Computed properties of CrAg3Te4 (Ima2)

CrAg3Te4 was derived from CrAg3Se4 (P-43m; itself a constructed crystal) by replacing Se by Te, then rearranging the Cr and Ag atoms into a pattern of space group Ima2.

Structure relaxed by r2SCAN in the program VASP. Relaxed separately: PBEsol (VASP) and the machine-learned potential PET-OMat-S.

Computing times, on virtual CPUs of a shared Intel Xeon server
Method | k-points | One run
r2SCAN (VASP) | 5×5×5 | not given
r2SCAN (GPAW) | 5×5×5 | 21 min on 8 CPUs
PBEsol (VASP) | 5×5×5 | not given
mBEEF (VASP) | 5×5×5 | not given
HSE06 (VASP) | 3×3×3 | not given
PET-OMat-S | n/a | under 1 s on 1 CPU
PBEsol+DMFT (w2dynamics) | 6×6×6 | not given
One run is the wall time to compute the 16-atom cell from scratch, at fixed geometry with those k-points, plus any analysis of its bands, orbitals and charges, which differs between methods. DMFT's k-points and times are for primitive cells, which can have fewer atoms, and one run covers its bands and all the iterations of its loop.

r2SCAN tends to overstate a metal's moments. The spins were started parallel, and another order may lie lower.

The crystal is orthorhombic (Ima2). Its primitive cell in POSCAR format:
CrAg3Te4
1.0
0.0214 6.1349 5.9761
-0.0214 -6.1349 5.9761
6.1349 0.0214 5.9761
Ag Te Cr
6 8 2
Direct
0.2506 0.7349 0.5157
0.7506 0.2663 0.4843
0.0002 0.5002 0
0.5002 0.5002 0.5
0.9979 0.4868 0.5111
0.4979 0.009 0.4889
0.1248 0.891 0.2337
0.6104 0.3974 0.2131
0.6641 0.8961 0.2054
0.1641 0.3695 0.232
0.1104 0.3235 0.7869
0.6248 0.8585 0.7663
0.1016 0.8961 0.768
0.6016 0.3695 0.7946
0.5004 0.0004 0
0.0004 0.0004 0.5

Method | Formation energy (eV/atom) | Spin moment per atom (μB) | Volume per atom (Å³) | Bulk modulus (GPa)
r2SCAN | −0.063 | 0.32 | 28.12 | n/a
PBEsol | 0.058 | 0.29 | 25.78 | n/a
PET-OMat-S | −0.017 | n/a | 28.29 | 18

It has no band gap in r2SCAN, and the states at the Fermi level are mainly Te p and Cr d. Dynamical mean-field theory (PBEsol+DMFT in w2dynamics; U = 4.5 eV and J = 0.7 eV on Cr d; a static U of 2 eV on Te p) describes the paramagnet at 600 K. Such results depend on U and J, and some true Mott insulators stay metals. The paramagnet is a bad metal, in which d electrons of Cr scatter too strongly to form quasiparticles, so it has no mass enhancement. It has unscreened d moments of up to 3.6 μB.

At 0 K, PET-OMat-S finds no imaginary vibration at the zone centre. In r2SCAN another ordering, of space group P-43m, lies 9 meV/atom lower.